Relaxed structures: Fm-3m Co2MnSn(111) on Pnma TiSi(001)

3 cells of Co2MnSn(111) on 2 of TiSi(001), with [11-2] along [010]; the film is strained by +3.2% and −0.2% in the plane and −1.7% along its normal. The learned potential PET-MAD placed the film on the substrate, for up to three pairs of terminations. DFT then relaxed up to 6 Å on each side of the interface, with the rest of the substrate held and the rest of the film rigid, and the same atoms of each slab alone.

The interface (24 Co, 12 Mn, 20 Si, 12 Sn and 20 Ti atoms), relaxed in r2SCAN+rVV10:
88
Lattice="-7.2539 0 0 -3.6269 -6.4998 0 0 0 38.4" pbc="T T F"
Si -8.162 -6.284 6.736
Si -4.535 -6.284 6.736
Ti -6.35 -4.592 6.834
Ti -2.723 -4.592 6.834
Si -8.163 -2.946 7.661
Si -4.536 -2.946 7.661
Ti -6.349 -1.117 7.896
Ti -2.722 -1.117 7.896
Ti -8.162 -5.337 9.184
Ti -4.535 -5.337 9.184
Si -6.348 -3.519 9.219
Si -2.721 -3.519 9.219
Ti -8.161 -2.097 10.344
Ti -4.534 -2.097 10.344
Si -6.348 -0.286 10.295
Si -2.721 -0.286 10.295
Ti -6.347 -4.393 11.632
Ti -2.72 -4.393 11.632
Si -8.161 -6.214 11.714
Si -4.534 -6.214 11.714
Si -8.161 -2.964 12.764
Si -4.534 -2.964 12.764
Ti -2.727 -1.148 12.845
Ti -6.34 -1.131 12.871
Ti -8.171 -5.368 14.118
Ti -4.511 -5.341 14.104
Si -6.355 -3.526 14.191
Si -2.713 -3.532 14.236
Ti -4.543 -2.053 15.271
Si -2.62 -0.252 15.253
Si -6.439 -0.253 15.379
Ti -8.159 -2.168 15.453
Si -8.125 -6.224 16.606
Ti -6.477 -4.393 16.565
Ti -2.651 -4.426 16.68
Si -4.643 -3.189 17.536
Ti -2.752 -1.32 17.59
Ti -6.05 -1.145 17.907
Si -8.203 -3.124 18.145
Si -5.114 -5.518 18.497
Co -7.605 -5.418 18.767
Co -0.631 -1.046 19.127
Co -3.258 -3.147 19.22
Mn -6.229 -3.317 19.742
Mn -10.015 -5.505 19.859
Mn -2.858 -0.853 20.118
Co -5.231 -1.094 20.529
Co -8.734 -3.212 20.58
Co -5.138 -5.369 20.764
Sn -7.637 -5.36 21.567
Sn -3.96 -3.186 21.662
Sn -7.581 -1.066 21.657
Co -10.034 -5.377 22.43
Co -6.399 -3.237 22.387
Co -2.772 -1.008 22.496
Mn -5.199 -5.369 23.331
Mn -8.806 -3.217 23.301
Mn -5.2 -1.038 23.292
Co -7.62 -5.377 24.142
Co -3.99 -3.203 24.169
Co -7.618 -1.039 24.178
Sn -10.055 -5.372 25.02
Sn -6.428 -3.206 25.02
Sn -2.801 -1.039 25.02
Co -5.219 -5.372 25.862
Co -8.846 -3.206 25.862
Co -5.219 -1.039 25.862
Mn -7.637 -5.372 26.704
Mn -4.01 -3.206 26.704
Mn -7.637 -1.039 26.704
Co -10.055 -5.372 27.547
Co -6.428 -3.206 27.547
Co -2.801 -1.039 27.547
Sn -5.219 -5.372 28.389
Sn -8.846 -3.206 28.389
Sn -5.219 -1.039 28.389
Co -7.637 -5.372 29.232
Co -4.01 -3.206 29.232
Co -7.637 -1.039 29.232
Mn -10.055 -5.372 30.074
Mn -6.428 -3.206 30.074
Mn -2.801 -1.039 30.074
Co -5.219 -5.372 30.917
Co -8.846 -3.206 30.917
Co -5.219 -1.039 30.917
Sn -7.637 -5.372 31.759
Sn -4.01 -3.206 31.759
Sn -7.637 -1.039 31.759

The strained slab of Fm-3m Co2MnSn(111) alone (24 Co, 12 Mn and 12 Sn atoms), relaxed in r2SCAN+rVV10:
48
Lattice="-7.2539 0 0 -3.6269 -6.4998 0 0 0 25.92" pbc="T T F"
Co -7.779 -5.34 6.602
Co -4.073 -3.05 6.606
Co -7.594 -1.159 6.798
Mn -2.886 -5.154 7.469
Mn -6.44 -3.339 7.452
Mn -3.023 -0.923 7.496
Co -8.861 -2.985 8.026
Co -5.509 -0.973 7.99
Co -5.282 -5.368 8.152
Sn -7.777 -5.282 9.128
Sn -4.122 -3.106 9.127
Sn -0.527 -0.937 9.275
Co -2.942 -5.266 9.976
Co -6.56 -3.13 9.962
Co -2.97 -0.94 9.985
Mn -5.371 -5.268 10.812
Mn -8.991 -3.119 10.801
Mn -5.368 -0.948 10.818
Co -7.793 -5.278 11.67
Co -4.164 -3.11 11.67
Co -0.539 -0.944 11.745
Sn -2.973 -5.278 12.539
Sn -6.6 -3.112 12.539
Sn -2.973 -0.945 12.539
Co -5.391 -5.278 13.381
Co -1.764 -3.112 13.381
Co -5.391 -0.945 13.381
Mn -7.809 -5.278 14.224
Mn -4.182 -3.112 14.224
Mn -0.555 -0.945 14.224
Co -2.973 -5.278 15.066
Co -6.6 -3.112 15.066
Co -2.973 -0.945 15.066
Sn -5.391 -5.278 15.909
Sn -1.764 -3.112 15.909
Sn -5.391 -0.945 15.909
Co -7.809 -5.278 16.751
Co -4.182 -3.112 16.751
Co -0.555 -0.945 16.751
Mn -2.973 -5.278 17.593
Mn -6.6 -3.112 17.593
Mn -2.973 -0.945 17.593
Co -5.391 -5.278 18.436
Co -1.764 -3.112 18.436
Co -5.391 -0.945 18.436
Sn -7.809 -5.278 19.278
Sn -4.182 -3.112 19.278
Sn -0.555 -0.945 19.278
